Relaxed structures from a DFT study of the reaction Ga(CH3)3(g) → Ga(CH3)2* + CH3* (dissociative adsorption; Ga(CH3)2 goes to the N atom and CH3 to the Ga atom) at two bonded surface atoms (bare Ga and bare N) on clean GaN(10-10), strained by +3.0% in its plane

They can include metastable forms and reference structures, such as a clean host or a free molecule. Learned potentials proposed many of the starting structures, and made any amorphous part.

A slab (Ga48H16N48), relaxed in r2SCAN+rVV10 with the first 48 atoms held:
112
Lattice="13.0888 0 0 0 10.6586 0 0 0 25" pbc="T T F"
H 0 4.79 6
H 3.272 4.79 6
H 6.544 4.79 6
H 9.817 4.79 6
H 0 10.119 6
H 3.272 10.119 6
H 6.544 10.119 6
H 9.817 10.119 6
H 0 2.355 6.526
H 3.272 2.355 6.526
H 6.544 2.355 6.526
H 9.817 2.355 6.526
H 0 7.684 6.526
H 3.272 7.684 6.526
H 6.544 7.684 6.526
H 9.817 7.684 6.526
Ga 0 0 7.474
Ga 3.272 0 7.474
Ga 6.544 0 7.474
Ga 9.817 0 7.474
N 0 2.008 7.474
N 3.272 2.008 7.474
N 6.544 2.008 7.474
N 9.817 2.008 7.474
Ga 0 5.329 7.474
Ga 3.272 5.329 7.474
Ga 6.544 5.329 7.474
Ga 9.817 5.329 7.474
N 0 7.337 7.474
N 3.272 7.337 7.474
N 6.544 7.337 7.474
N 9.817 7.337 7.474
Ga 1.636 2.665 8.372
Ga 4.908 2.665 8.372
Ga 8.181 2.665 8.372
Ga 11.453 2.665 8.372
N 1.636 4.672 8.372
N 4.908 4.672 8.372
N 8.181 4.672 8.372
N 11.453 4.672 8.372
Ga 1.636 7.994 8.372
Ga 4.908 7.994 8.372
Ga 8.181 7.994 8.372
Ga 11.453 7.994 8.372
N 1.636 10.002 8.372
N 4.908 10.002 8.372
N 8.181 10.002 8.372
N 11.453 10.002 8.372
N 1.636 1.977 10.197
N 4.908 1.977 10.197
N 8.18 1.977 10.197
N 11.453 1.977 10.197
Ga 1.636 5.293 10.209
Ga 4.908 5.293 10.209
Ga 8.18 5.293 10.209
Ga 11.453 5.293 10.209
N 1.636 7.306 10.197
N 4.908 7.306 10.197
N 8.181 7.306 10.197
N 11.453 7.306 10.197
Ga 1.636 10.622 10.21
Ga 4.908 10.622 10.209
Ga 8.181 10.622 10.209
Ga 11.453 10.622 10.209
Ga 0 2.678 11.035
Ga 3.272 2.678 11.036
Ga 6.544 2.678 11.036
Ga 9.817 2.678 11.036
Ga 0 8.007 11.036
Ga 3.272 8.007 11.036
Ga 6.544 8.007 11.036
Ga 9.817 8.007 11.036
N 0 4.65 11.071
N 3.272 4.65 11.071
N 6.544 4.65 11.071
N 9.817 4.65 11.071
N 0 9.979 11.071
N 3.272 9.979 11.071
N 6.544 9.979 11.071
N 9.817 9.979 11.071
N 0 1.951 12.938
N 3.272 1.952 12.938
N 6.544 1.952 12.938
N 9.817 1.952 12.938
N 0 7.281 12.938
N 3.272 7.281 12.938
N 6.544 7.281 12.938
N 9.817 7.281 12.938
Ga 0 5.284 12.996
Ga 3.272 5.285 12.996
Ga 6.544 5.284 12.996
Ga 9.817 5.284 12.996
Ga 0 10.614 12.996
Ga 3.272 10.614 12.996
Ga 6.544 10.614 12.996
Ga 9.817 10.614 12.996
Ga 1.636 2.807 13.499
Ga 4.908 2.807 13.499
Ga 8.18 2.807 13.499
Ga 11.453 2.807 13.499
Ga 1.636 8.137 13.499
Ga 4.908 8.137 13.499
Ga 8.18 8.137 13.499
Ga 11.453 8.137 13.499
N 1.636 4.616 13.706
N 4.908 4.616 13.706
N 8.18 4.616 13.706
N 11.453 4.616 13.706
N 1.636 9.946 13.707
N 4.908 9.946 13.706
N 8.181 9.946 13.706
N 11.453 9.946 13.706

A slab (C3Ga49H25N48), relaxed in r2SCAN+rVV10 with the first 48 atoms held:
125
Lattice="13.0888 0 0 0 10.6586 0 0 0 25" pbc="T T F"
H 0 4.79 6
H 3.272 4.79 6
H 6.544 4.79 6
H 9.817 4.79 6
H 0 10.119 6
H 3.272 10.119 6
H 6.544 10.119 6
H 9.817 10.119 6
H 0 2.355 6.526
H 3.272 2.355 6.526
H 6.544 2.355 6.526
H 9.817 2.355 6.526
H 0 7.684 6.526
H 3.272 7.684 6.526
H 6.544 7.684 6.526
H 9.817 7.684 6.526
Ga 0 0 7.474
Ga 3.272 0 7.474
Ga 6.544 0 7.474
Ga 9.817 0 7.474
N 0 2.008 7.474
N 3.272 2.008 7.474
N 6.544 2.008 7.474
N 9.817 2.008 7.474
Ga 0 5.329 7.474
Ga 3.272 5.329 7.474
Ga 6.544 5.329 7.474
Ga 9.817 5.329 7.474
N 0 7.337 7.474
N 3.272 7.337 7.474
N 6.544 7.337 7.474
N 9.817 7.337 7.474
Ga 1.636 2.665 8.372
Ga 4.908 2.665 8.372
Ga 8.181 2.665 8.372
Ga 11.453 2.665 8.372
N 1.636 4.672 8.372
N 4.908 4.672 8.372
N 8.181 4.672 8.372
N 11.453 4.672 8.372
Ga 1.636 7.994 8.372
Ga 4.908 7.994 8.372
Ga 8.181 7.994 8.372
Ga 11.453 7.994 8.372
N 1.636 10.002 8.372
N 4.908 10.002 8.372
N 8.181 10.002 8.372
N 11.453 10.002 8.372
N 1.64 1.979 10.201
N 4.908 1.977 10.196
N 8.177 1.979 10.201
N 11.453 1.975 10.196
Ga 1.635 5.293 10.207
Ga 4.908 5.302 10.199
Ga 8.181 5.293 10.207
Ga 11.453 5.296 10.206
N 1.637 7.305 10.197
N 4.908 7.31 10.195
N 8.179 7.305 10.197
N 11.453 7.307 10.2
Ga 1.636 10.623 10.211
Ga 4.908 10.623 10.209
Ga 8.18 10.623 10.21
Ga 11.453 10.619 10.211
Ga -0.001 2.677 11.034
Ga 3.28 2.671 11.044
Ga 6.537 2.671 11.044
Ga 9.817 2.677 11.035
Ga 0.003 8.005 11.042
Ga 3.272 8.015 11.037
Ga 6.545 8.014 11.037
Ga 9.814 8.005 11.042
N 3.283 4.647 11.067
N 6.534 4.647 11.068
N 9.818 4.649 11.065
N 13.087 4.649 11.065
N 0.001 9.977 11.071
N 3.273 9.986 11.073
N 6.544 9.986 11.073
N 9.816 9.977 11.07
N 9.819 1.942 12.935
N 13.087 1.942 12.935
N 0.004 7.278 12.945
N 3.272 7.286 12.921
N 6.545 7.286 12.923
N 9.812 7.278 12.945
N 3.289 1.959 12.951
N 6.528 1.959 12.951
Ga 3.251 5.304 12.955
Ga 6.566 5.304 12.956
Ga 9.822 5.282 12.988
Ga 13.084 5.282 12.989
Ga 0.001 10.604 12.997
Ga 3.276 10.609 13.003
Ga 6.54 10.609 13.003
Ga 9.816 10.604 12.997
Ga 1.634 2.792 13.49
Ga 8.183 2.792 13.49
Ga 11.453 2.799 13.499
Ga 1.642 8.129 13.529
Ga 4.908 8.124 13.521
Ga 8.175 8.129 13.528
Ga 11.453 8.128 13.507
Ga 4.908 2.793 13.588
N 1.636 4.599 13.668
N 8.181 4.599 13.667
N 11.453 4.609 13.702
N 4.908 4.667 13.73
N 1.638 9.943 13.708
N 4.908 9.935 13.711
N 8.179 9.943 13.707
N 11.453 9.938 13.705
H 2.365 5.791 15.745
Ga 4.903 5.071 15.782
H 7.452 5.75 15.76
H 3.96 2.616 15.899
H 5.753 2.576 15.857
H 3.431 7.215 15.904
H 6.406 7.188 15.915
C 6.537 6.138 16.212
C 3.284 6.167 16.199
C 4.876 3.111 16.263
H 4.901 2.873 17.33
H 3.143 6.184 17.284
H 6.673 6.152 17.298

A slab (C3Ga49H25N48), relaxed in r2SCAN+rVV10 with the first 48 atoms held:
125
Lattice="13.0888 0 0 0 10.6586 0 0 0 25" pbc="T T F"
H 0 4.79 6
H 3.272 4.79 6
H 6.544 4.79 6
H 9.817 4.79 6
H 0 10.119 6
H 3.272 10.119 6
H 6.544 10.119 6
H 9.817 10.119 6
H 0 2.355 6.526
H 3.272 2.355 6.526
H 6.544 2.355 6.526
H 9.817 2.355 6.526
H 0 7.684 6.526
H 3.272 7.684 6.526
H 6.544 7.684 6.526
H 9.817 7.684 6.526
Ga 0 0 7.474
Ga 3.272 0 7.474
Ga 6.544 0 7.474
Ga 9.817 0 7.474
N 0 2.008 7.474
N 3.272 2.008 7.474
N 6.544 2.008 7.474
N 9.817 2.008 7.474
Ga 0 5.329 7.474
Ga 3.272 5.329 7.474
Ga 6.544 5.329 7.474
Ga 9.817 5.329 7.474
N 0 7.337 7.474
N 3.272 7.337 7.474
N 6.544 7.337 7.474
N 9.817 7.337 7.474
Ga 1.636 2.665 8.372
Ga 4.908 2.665 8.372
Ga 8.181 2.665 8.372
Ga 11.453 2.665 8.372
N 1.636 4.672 8.372
N 4.908 4.672 8.372
N 8.181 4.672 8.372
N 11.453 4.672 8.372
Ga 1.636 7.994 8.372
Ga 4.908 7.994 8.372
Ga 8.181 7.994 8.372
Ga 11.453 7.994 8.372
N 1.636 10.002 8.372
N 4.908 10.002 8.372
N 8.181 10.002 8.372
N 11.453 10.002 8.372
N 1.645 1.984 10.199
N 4.908 1.974 10.189
N 8.172 1.984 10.199
N 11.453 1.976 10.195
Ga 1.639 5.287 10.209
Ga 4.908 5.3 10.198
Ga 8.178 5.287 10.21
Ga 11.453 5.292 10.208
N 1.637 7.302 10.196
N 4.908 7.31 10.197
N 8.179 7.302 10.197
N 11.453 7.305 10.197
Ga 1.636 10.632 10.207
Ga 4.908 10.627 10.207
Ga 8.18 10.632 10.208
Ga 11.453 10.622 10.209
Ga 0.004 2.673 11.031
Ga 9.813 2.673 11.031
Ga 0.001 8.007 11.034
Ga 3.269 8.017 11.028
Ga 6.547 8.017 11.029
Ga 9.816 8.007 11.034
Ga 3.3 2.662 11.073
Ga 6.516 2.661 11.074
N 0.001 4.649 11.069
N 3.29 4.646 11.076
N 6.526 4.646 11.076
N 9.816 4.649 11.068
N 0.001 9.979 11.069
N 3.271 9.984 11.068
N 6.546 9.984 11.069
N 9.815 9.979 11.07
N 9.821 1.948 12.934
N 13.085 1.948 12.933
N 3.289 1.974 12.932
N 6.528 1.974 12.935
Ga 3.254 5.278 12.949
Ga 6.563 5.276 12.949
N 0.003 7.279 12.938
N 3.271 7.278 12.931
N 6.545 7.276 12.936
N 9.814 7.279 12.937
Ga -0.001 5.281 12.991
Ga 9.819 5.281 12.99
Ga -0.001 10.613 12.994
Ga 3.269 10.641 12.99
Ga 6.548 10.641 12.991
Ga 9.818 10.613 12.994
Ga 1.646 2.787 13.479
Ga 8.172 2.787 13.479
Ga 11.453 2.805 13.493
Ga 1.637 8.141 13.497
Ga 8.18 8.141 13.496
Ga 11.453 8.133 13.498
Ga 4.907 8.153 13.466
N 1.637 4.601 13.689
N 8.181 4.602 13.688
N 11.453 4.616 13.708
N 1.639 9.949 13.705
N 8.178 9.949 13.706
N 11.453 9.941 13.707
N 4.908 9.952 13.688
N 4.908 4.666 13.795
Ga 4.908 2.648 13.903
Ga 4.907 5.177 15.651
C 4.895 2.156 15.816
H 4.787 1.072 15.895
H 7.453 5.018 16.028
H 2.352 5.234 16.003
H 5.826 2.434 16.32
H 3.098 6.805 16.325
H 4.059 2.607 16.363
C 3.212 5.722 16.459
C 6.607 5.434 16.572
H 6.769 6.511 16.698
H 3.233 5.537 17.534
H 6.551 5.005 17.575
